Relaxed structures from a DFT study of CCCHCHCHCHCO adsorbed on Cu(111)

They can include metastable forms and reference structures, such as a clean host or a free molecule. Learned potentials proposed many of the starting structures, and made any amorphous part.

A slab (C7Cu64H4O), relaxed in rev-vdW-DF2 with the first 32 atoms held:
76
Lattice="10.2041 0 0 -5.102 8.837 0 0 0 25" pbc="T T F"
Cu 1.276 0.736 6
Cu 3.826 0.736 6
Cu 6.378 0.736 6
Cu 8.929 0.736 6
Cu 0 2.946 6
Cu 2.551 2.946 6
Cu 5.102 2.946 6
Cu 7.653 2.946 6
Cu -1.276 5.155 6
Cu 1.275 5.155 6
Cu 3.826 5.155 6
Cu 6.378 5.155 6
Cu -2.551 7.364 6
Cu 0 7.364 6
Cu 2.551 7.364 6
Cu 5.102 7.364 6
Cu 0 0 8.083
Cu 2.551 0 8.083
Cu 5.102 0 8.083
Cu 7.653 0 8.083
Cu -1.276 2.209 8.083
Cu 1.275 2.209 8.083
Cu 3.826 2.209 8.083
Cu 6.378 2.209 8.083
Cu -2.551 4.418 8.083
Cu 0 4.418 8.083
Cu 2.551 4.418 8.083
Cu 5.102 4.418 8.083
Cu -3.827 6.628 8.083
Cu -1.276 6.628 8.083
Cu 1.276 6.628 8.083
Cu 3.826 6.628 8.083
Cu -0.028 1.48 10.132
Cu -1.316 3.705 10.137
Cu 1.258 3.698 10.137
Cu -2.583 5.904 10.146
Cu 2.531 5.909 10.128
Cu -3.852 8.114 10.142
Cu -1.302 8.121 10.139
Cu 1.25 8.119 10.132
Cu 3.798 8.113 10.136
Cu 2.518 1.512 10.168
Cu 5.07 1.511 10.182
Cu 7.622 1.511 10.169
Cu 3.804 3.691 10.179
Cu 6.329 3.693 10.192
Cu -0.045 5.901 10.158
Cu 5.099 5.887 10.189
Cu -0.045 2.934 12.132
Cu 1.224 0.744 12.207
Cu 3.774 0.725 12.189
Cu 6.346 0.733 12.199
Cu 8.893 0.741 12.201
Cu -1.268 5.217 12.236
Cu 1.25 5.207 12.17
Cu 3.778 5.219 12.193
Cu -2.588 7.412 12.191
Cu -0.024 7.404 12.197
Cu 2.517 7.396 12.207
Cu 5.063 7.393 12.211
Cu 5.061 2.941 12.317
Cu 7.609 2.928 12.273
Cu 2.455 2.981 12.278
Cu 6.35 5.202 12.319
C -2.56 4.449 13.621
C 3.041 3.245 14.132
H 0.445 3.748 14.152
O 4.294 3.118 14.264
C -2.023 4.364 14.762
C 0.856 3.728 15.176
C 2.2 3.48 15.28
C -1.41 4.259 15.999
C -0.068 3.981 16.215
H 2.697 3.46 16.257
H -2.05 4.417 16.874
H 0.284 3.956 17.249

A slab (C7Cu64H4O), relaxed in rev-vdW-DF2 with the first 32 atoms held:
76
Lattice="10.2041 0 0 -5.102 8.837 0 0 0 25" pbc="T T F"
Cu 1.276 0.736 6
Cu 3.826 0.736 6
Cu 6.378 0.736 6
Cu 8.929 0.736 6
Cu 0 2.946 6
Cu 2.551 2.946 6
Cu 5.102 2.946 6
Cu 7.653 2.946 6
Cu -1.276 5.155 6
Cu 1.275 5.155 6
Cu 3.826 5.155 6
Cu 6.378 5.155 6
Cu -2.551 7.364 6
Cu 0 7.364 6
Cu 2.551 7.364 6
Cu 5.102 7.364 6
Cu 0 0 8.083
Cu 2.551 0 8.083
Cu 5.102 0 8.083
Cu 7.653 0 8.083
Cu -1.276 2.209 8.083
Cu 1.275 2.209 8.083
Cu 3.826 2.209 8.083
Cu 6.378 2.209 8.083
Cu -2.551 4.418 8.083
Cu 0 4.418 8.083
Cu 2.551 4.418 8.083
Cu 5.102 4.418 8.083
Cu -3.827 6.628 8.083
Cu -1.276 6.628 8.083
Cu 1.276 6.628 8.083
Cu 3.826 6.628 8.083
Cu 5.074 1.491 10.147
Cu 3.797 3.696 10.133
Cu 6.357 3.696 10.146
Cu -2.578 5.891 10.141
Cu 2.518 5.909 10.136
Cu -3.86 8.122 10.134
Cu -1.295 8.122 10.134
Cu 1.251 8.12 10.134
Cu 3.793 8.123 10.13
Cu -0.023 1.496 10.18
Cu 2.503 1.477 10.167
Cu 7.625 1.522 10.191
Cu -1.287 3.683 10.189
Cu 1.23 3.686 10.179
Cu -0.048 5.899 10.169
Cu 5.088 5.898 10.156
Cu -2.554 7.39 12.131
Cu 8.866 0.724 12.195
Cu 3.802 0.751 12.21
Cu 6.334 0.752 12.208
Cu 2.551 2.975 12.184
Cu 5.045 2.951 12.192
Cu 1.255 5.193 12.2
Cu 3.769 5.175 12.2
Cu 6.282 5.197 12.247
Cu -0.022 7.397 12.202
Cu 2.5 7.384 12.208
Cu 5.029 7.375 12.17
Cu 1.252 0.688 12.275
Cu -0.003 2.973 12.316
Cu 7.59 2.961 12.31
Cu -1.28 5.192 12.27
C 7.598 4.441 13.622
C 0.752 1.077 14.13
H -3.531 7.401 14.148
O 0.27 2.24 14.266
C -2.793 4.966 14.756
C -3.693 7.775 15.173
C 0.97 0.231 15.278
C -2.985 5.557 15.993
C -3.424 6.856 16.212
H 0.765 0.683 16.257
H -2.768 4.933 16.867
H -3.551 7.18 17.248

A slab (C7Cu64H4O), relaxed in rev-vdW-DF2 with the first 32 atoms held:
76
Lattice="10.2041 0 0 -5.102 8.837 0 0 0 25" pbc="T T F"
Cu 1.276 0.736 6
Cu 3.826 0.736 6
Cu 6.378 0.736 6
Cu 8.929 0.736 6
Cu 0 2.946 6
Cu 2.551 2.946 6
Cu 5.102 2.946 6
Cu 7.653 2.946 6
Cu -1.276 5.155 6
Cu 1.275 5.155 6
Cu 3.826 5.155 6
Cu 6.378 5.155 6
Cu -2.551 7.364 6
Cu 0 7.364 6
Cu 2.551 7.364 6
Cu 5.102 7.364 6
Cu 0 0 8.083
Cu 2.551 0 8.083
Cu 5.102 0 8.083
Cu 7.653 0 8.083
Cu -1.276 2.209 8.083
Cu 1.275 2.209 8.083
Cu 3.826 2.209 8.083
Cu 6.378 2.209 8.083
Cu -2.551 4.418 8.083
Cu 0 4.418 8.083
Cu 2.551 4.418 8.083
Cu 5.102 4.418 8.083
Cu -3.827 6.628 8.083
Cu -1.276 6.628 8.083
Cu 1.276 6.628 8.083
Cu 3.826 6.628 8.083
Cu 5.075 1.494 10.14
Cu 3.794 3.704 10.142
Cu 6.344 3.695 10.129
Cu -2.577 5.901 10.146
Cu 5.054 5.939 10.147
Cu -3.875 8.124 10.124
Cu -1.301 8.122 10.13
Cu 1.257 8.12 10.138
Cu -0.041 1.508 10.229
Cu 2.506 1.484 10.157
Cu 7.648 1.473 10.181
Cu -1.299 3.697 10.154
Cu 1.244 3.698 10.151
Cu -0.029 5.898 10.159
Cu 2.497 5.897 10.176
Cu 3.812 8.13 10.181
Cu -2.568 7.42 12.137
Cu 1.273 0.742 12.231
Cu 3.803 0.767 12.209
Cu 6.316 0.757 12.208
Cu 2.543 2.946 12.197
Cu 5.055 2.965 12.211
Cu 7.572 2.968 12.179
Cu 6.295 5.149 12.155
Cu -1.393 5.217 12.233
Cu 3.779 5.171 12.201
Cu -0.03 7.417 12.175
Cu 2.495 7.372 12.184
Cu 8.838 0.79 12.329
Cu -0.03 2.987 12.307
Cu 1.254 5.176 12.306
Cu 5.108 7.36 12.282
C -0.112 4.469 13.624
H -2.976 6.388 14.039
C 5.317 8.264 14.041
O 9.542 0.334 14.227
C -0.682 5.007 14.625
C -3.069 6.887 15.021
C -4.049 7.844 15.135
C -1.107 5.578 15.812
C -2.165 6.458 16.014
H -4.221 8.355 16.091
H -0.497 5.324 16.687
H -2.286 6.856 17.025

A slab (C7Cu64H4O), relaxed in rev-vdW-DF2 with the first 32 atoms held:
76
Lattice="10.2041 0 0 -5.102 8.837 0 0 0 25" pbc="T T F"
Cu 1.276 0.736 6
Cu 3.826 0.736 6
Cu 6.378 0.736 6
Cu 8.929 0.736 6
Cu 0 2.946 6
Cu 2.551 2.946 6
Cu 5.102 2.946 6
Cu 7.653 2.946 6
Cu -1.276 5.155 6
Cu 1.275 5.155 6
Cu 3.826 5.155 6
Cu 6.378 5.155 6
Cu -2.551 7.364 6
Cu 0 7.364 6
Cu 2.551 7.364 6
Cu 5.102 7.364 6
Cu 0 0 8.083
Cu 2.551 0 8.083
Cu 5.102 0 8.083
Cu 7.653 0 8.083
Cu -1.276 2.209 8.083
Cu 1.275 2.209 8.083
Cu 3.826 2.209 8.083
Cu 6.378 2.209 8.083
Cu -2.551 4.418 8.083
Cu 0 4.418 8.083
Cu 2.551 4.418 8.083
Cu 5.102 4.418 8.083
Cu -3.827 6.628 8.083
Cu -1.276 6.628 8.083
Cu 1.276 6.628 8.083
Cu 3.826 6.628 8.083
Cu -0.032 1.493 10.147
Cu 2.528 1.487 10.142
Cu 5.074 1.489 10.14
Cu -1.307 3.696 10.136
Cu 3.802 3.704 10.137
Cu 2.518 5.911 10.138
Cu -3.864 8.105 10.137
Cu -1.308 8.113 10.147
Cu 1.248 8.115 10.138
Cu 3.809 8.101 10.139
Cu 7.613 1.508 10.15
Cu 1.238 3.698 10.153
Cu 6.355 3.722 10.199
Cu -2.583 5.887 10.211
Cu -0.05 5.895 10.171
Cu 5.086 5.914 10.186
Cu 8.853 0.742 12.142
Cu 6.323 0.743 12.2
Cu 1.269 0.765 12.171
Cu 3.8 0.754 12.214
Cu 0.008 2.945 12.235
Cu 5.043 2.945 12.199
Cu 2.527 2.958 12.203
Cu 1.258 5.188 12.202
Cu 3.749 5.157 12.18
Cu -2.568 7.412 12.19
Cu -0.039 7.384 12.202
Cu 2.5 7.381 12.202
Cu 7.592 2.944 12.274
Cu -1.286 5.162 12.311
Cu 6.303 5.155 12.332
Cu 5.052 7.449 12.275
C -1.293 3.689 13.636
C 5.58 7.077 14.129
H -0.36 0.745 14.159
O 6.051 5.909 14.263
C -1.079 3.179 14.771
C -0.161 0.379 15.181
C 5.388 7.925 15.28
C -0.848 2.599 16.008
C -0.4 1.304 16.222
H 5.622 7.479 16.254
H -1.036 3.23 16.884
H -0.237 0.987 17.256

A slab (C7Cu64H4O), relaxed in rev-vdW-DF2 with the first 32 atoms held:
76
Lattice="10.2041 0 0 -5.102 8.837 0 0 0 25" pbc="T T F"
Cu 1.276 0.736 6
Cu 3.826 0.736 6
Cu 6.378 0.736 6
Cu 8.929 0.736 6
Cu 0 2.946 6
Cu 2.551 2.946 6
Cu 5.102 2.946 6
Cu 7.653 2.946 6
Cu -1.276 5.155 6
Cu 1.275 5.155 6
Cu 3.826 5.155 6
Cu 6.378 5.155 6
Cu -2.551 7.364 6
Cu 0 7.364 6
Cu 2.551 7.364 6
Cu 5.102 7.364 6
Cu 0 0 8.083
Cu 2.551 0 8.083
Cu 5.102 0 8.083
Cu 7.653 0 8.083
Cu -1.276 2.209 8.083
Cu 1.275 2.209 8.083
Cu 3.826 2.209 8.083
Cu 6.378 2.209 8.083
Cu -2.551 4.418 8.083
Cu 0 4.418 8.083
Cu 2.551 4.418 8.083
Cu 5.102 4.418 8.083
Cu -3.827 6.628 8.083
Cu -1.276 6.628 8.083
Cu 1.276 6.628 8.083
Cu 3.826 6.628 8.083
Cu 7.614 1.508 10.148
Cu 3.804 3.694 10.138
Cu -0.041 5.903 10.149
Cu 2.528 5.911 10.135
Cu -3.852 8.121 10.145
Cu -1.307 8.122 10.145
Cu 1.246 8.125 10.133
Cu 3.792 8.121 10.124
Cu -0.015 1.5 10.192
Cu 2.53 1.48 10.164
Cu 5.052 1.478 10.184
Cu -1.302 3.686 10.153
Cu 1.234 3.694 10.167
Cu 6.37 3.707 10.163
Cu -2.597 5.914 10.157
Cu 5.093 5.891 10.168
Cu 6.341 0.748 12.208
Cu 8.875 0.725 12.175
Cu 2.545 3.008 12.188
Cu 5.062 2.971 12.181
Cu -1.331 5.194 12.173
Cu 1.261 5.208 12.186
Cu 3.779 5.181 12.208
Cu -2.595 7.351 12.196
Cu -0.008 7.383 12.178
Cu 2.502 7.391 12.21
Cu 5.007 7.385 12.156
Cu 1.234 0.773 12.252
Cu 3.832 0.79 12.342
Cu 7.601 2.916 12.268
Cu 0.023 2.959 12.278
Cu 6.297 5.191 12.301
C 2.635 0.001 13.615
C -1.783 3.803 13.833
O -0.625 3.428 14.211
C -2.424 4.983 14.389
C -3.159 8.111 14.399
H 5.825 4.135 14.593
C 6.388 5.074 14.614
H -1.767 5.728 14.859
C 5.738 6.179 15.24
C -4.085 7.511 15.245
H 4.817 5.941 15.781
H -4.654 8.2 15.88
